Relaxed structures from a DFT study of these cases:
- a (110) superlattice of rock-salt MgO and BeO; 5 and 1 cation planes in turn, stress-free
- wurtzite BeO; stress-free

They can include metastable forms, forms that only their symmetry keeps from distorting, and reference structures, such as a clean host or a free molecule. Many lattices were held, and may come from another functional. Learned potentials proposed many of the starting structures, and made any amorphous part.

A crystal, started in the rock salt structure (BeMg5O6), loosely relaxed in PBEsol with the lattice free:
{"group": "Aem2", "cell": {"a": 4.233, "b": 17.507, "c": 5.942}, "sites": [["Be", "4c", 0.4134, 0.25, 0.528], ["Mg", "4a", 0, 0, 0.1506], ["Mg", "8d", 0.0206, 0.1682, 0.1661], ["Mg", "8d", 0.4991, 0.0857, 0.8982], ["O", "4b", 0.5, 0, 0.1504], ["O", "4c", 0.0601, 0.25, 0.4265], ["O", "8d", 0.001, 0.0841, 0.9026], ["O", "8d", 0.4926, 0.1699, 0.6399]]}

A crystal, started in the rock salt structure (BeMg5O6), relaxed in PBEsol with the lattice free:
{"group": "Pm", "cell": {"a": 2.971, "b": 8.753, "c": 4.237, "beta": 91.24}, "sites": [["Be", "1a", 0.7381, 0, 0.4262], ["Mg", "1b", 0.9775, 0.5, 0.0053], ["Mg", "2c", 0.0088, 0.1638, 0.9972], ["Mg", "2c", 0.4721, 0.3285, 0.5048], ["O", "1a", 0.5266, 0, 0.0727], ["O", "1b", 0.9768, 0.5, 0.5053], ["O", "2c", 0.4818, 0.3317, 0.0055], ["O", "2c", 0.9551, 0.1602, 0.5143]]}

A crystal, started in the rock salt structure (BeMg5O6), relaxed in r2SCAN+rVV10 with the lattice free:
{"group": "Pm", "cell": {"a": 2.956, "b": 8.709, "c": 4.214, "beta": 91.27}, "sites": [["Be", "1a", 0.7421, 0, 0.4253], ["Mg", "1b", 0.9772, 0.5, 0.0056], ["Mg", "2c", 0.008, 0.164, 0.9972], ["Mg", "2c", 0.4716, 0.3286, 0.5051], ["O", "1a", 0.5264, 0, 0.0723], ["O", "1b", 0.9763, 0.5, 0.5056], ["O", "2c", 0.4815, 0.3318, 0.0057], ["O", "2c", 0.9552, 0.1605, 0.5142]]}

A crystal, started in the rock salt structure (BeMg5O6), relaxed in LDA with the lattice free:
{"group": "Pm", "cell": {"a": 2.936, "b": 8.658, "c": 4.182, "beta": 91.2}, "sites": [["Be", "1a", 0.7336, 0, 0.4274], ["Mg", "1b", 0.9785, 0.5, 0.0054], ["Mg", "2c", 0.0086, 0.1638, 0.9978], ["Mg", "2c", 0.4724, 0.3286, 0.505], ["O", "1a", 0.5247, 0, 0.0712], ["O", "1b", 0.9771, 0.5, 0.5054], ["O", "2c", 0.4829, 0.3317, 0.0056], ["O", "2c", 0.9565, 0.1602, 0.5136]]}
